Relaxed structures: InAs/Al0.6875Ga0.3125As0.125Sb0.875 on InP(001)

Each layer is strained to the substrate's lattice, and an alloy is one quasirandom cell.

Bulk Al0.6875Ga0.3125As0.125Sb0.875, strained in its (001) plane (11 Al, 2 As, 5 Ga and 14 Sb atoms), relaxed in r2SCAN+rVV10:
32
Lattice="8.3226 0 0 0 8.3226 0 0 0 12.5488" pbc="T T T"
Al 4.163 4.26 0.685
Al 4.176 8.218 0.666
Al 8.31 0.002 0.761
Al 0.001 4.162 0.782
Sb 2.107 4.171 2.337
Sb 6.217 4.178 2.328
Sb 2.106 8.315 2.337
Sb 6.215 8.305 2.324
Ga 2.099 2.095 3.937
Al 6.23 2.077 3.903
Al 6.243 6.245 3.933
Al 2.081 6.229 3.959
Sb 4.177 2.103 5.526
Sb 8.313 2.101 5.523
Sb 4.179 6.221 5.539
Sb 8.306 6.219 5.537
Ga 4.164 0.006 7.057
Ga 4.246 4.158 7.149
Ga -0.001 8.314 7.077
Al 8.207 4.172 7.186
Sb 2.095 4.189 8.645
Sb 2.098 8.297 8.636
Sb 6.227 8.312 8.639
As 6.211 4.18 8.661
Ga 6.232 2.167 10.099
Al 2.087 2.081 10.179
Al 6.144 6.146 10.185
Al 2.194 6.24 10.282
Sb 4.187 2.09 11.732
Sb 8.295 2.097 11.719
As 4.191 6.226 11.731
Sb 8.308 6.23 11.724

A superlattice of the two layers (18 Al, 26 As, 6 Ga, 24 In and 22 Sb atoms), relaxed in r2SCAN:
96
Lattice="8.3226 0 0 0 8.3226 0 0 0 37.7442" pbc="T T T"
In 0.007 0.026 0.804
In 4.157 0.005 0.834
In 0.011 4.134 0.795
In 4.152 4.156 0.823
As 2.073 0.006 2.395
As 6.252 0.009 2.383
As 2.073 4.154 2.392
As 6.251 4.152 2.373
In 6.25 6.239 3.948
In 2.08 2.081 3.975
In 6.244 2.083 3.966
In 2.074 6.241 3.962
As 4.164 2.081 5.54
As 8.321 2.081 5.545
As 4.166 6.241 5.524
As 8.32 6.241 5.538
In -0.001 4.163 7.115
In 4.162 4.166 7.108
In -0.001 8.321 7.114
In 4.162 8.318 7.107
As 2.083 4.163 8.685
As 6.24 4.163 8.685
As 2.083 8.321 8.685
As 6.24 8.321 8.685
In 2.082 2.081 10.259
In 6.24 2.081 10.257
In 2.08 6.241 10.26
In 6.242 6.242 10.259
As 4.163 2.082 11.834
As 8.321 2.082 11.829
As 4.162 6.241 11.832
As 8.321 6.241 11.834
In 8.32 0.001 13.403
In 4.165 4.163 13.408
In 8.317 4.16 13.408
In 4.163 8.321 13.403
As 2.081 0 14.972
As 2.08 4.161 14.974
As 6.241 4.163 14.992
As 6.241 8.321 14.98
In 2.083 2.08 16.542
In 2.08 6.243 16.543
In 6.239 2.075 16.556
In 6.241 6.248 16.564
As 0.007 2.076 18.138
As 4.153 2.076 18.145
As 0.01 6.248 18.149
As 4.149 6.247 18.151
Al 0.02 0.006 19.49
Al 4.138 0.006 19.497
Al 0.006 4.157 19.468
Al 4.154 4.156 19.479
Sb 2.076 0.013 21.139
Sb 6.244 0.005 21.058
Sb 2.075 4.155 21.082
Sb 6.247 4.157 21.058
Al 6.244 6.245 22.638
Ga 2.07 2.114 22.713
Al 6.261 2.078 22.655
Al 2.077 6.215 22.697
Sb 4.183 2.107 24.249
Sb 8.307 2.104 24.302
Sb 4.186 6.218 24.255
Sb 8.295 6.212 24.262
Ga 4.163 0.005 25.773
Ga 8.321 8.298 25.813
Ga 4.252 4.16 25.87
Al 8.205 4.184 25.93
Sb 2.101 4.191 27.369
As 6.207 4.186 27.385
Sb 2.102 8.292 27.36
Sb 6.221 8.309 27.362
Ga 6.23 2.172 28.811
Al 2.088 2.08 28.898
Al 6.144 6.146 28.901
Al 2.197 6.238 29.003
Sb 4.191 2.092 30.445
Sb 8.29 2.102 30.43
As 4.197 6.22 30.439
Sb 8.305 6.223 30.435
Al 4.167 4.264 31.943
Al 4.194 8.211 31.908
Al 8.29 0.001 32.005
Al 8.32 4.163 32.048
Sb 2.107 8.307 33.533
Sb 2.112 4.181 33.589
Sb 6.212 4.184 33.594
Sb 6.212 8.296 33.591
Ga 2.122 2.068 35.133
Al 6.215 2.079 35.159
Al 6.242 6.241 35.217
Al 2.082 6.26 35.188
Sb 0.019 2.075 36.689
Sb 4.155 2.075 36.759
Sb 0.009 6.246 36.772
Sb 4.153 6.247 36.778
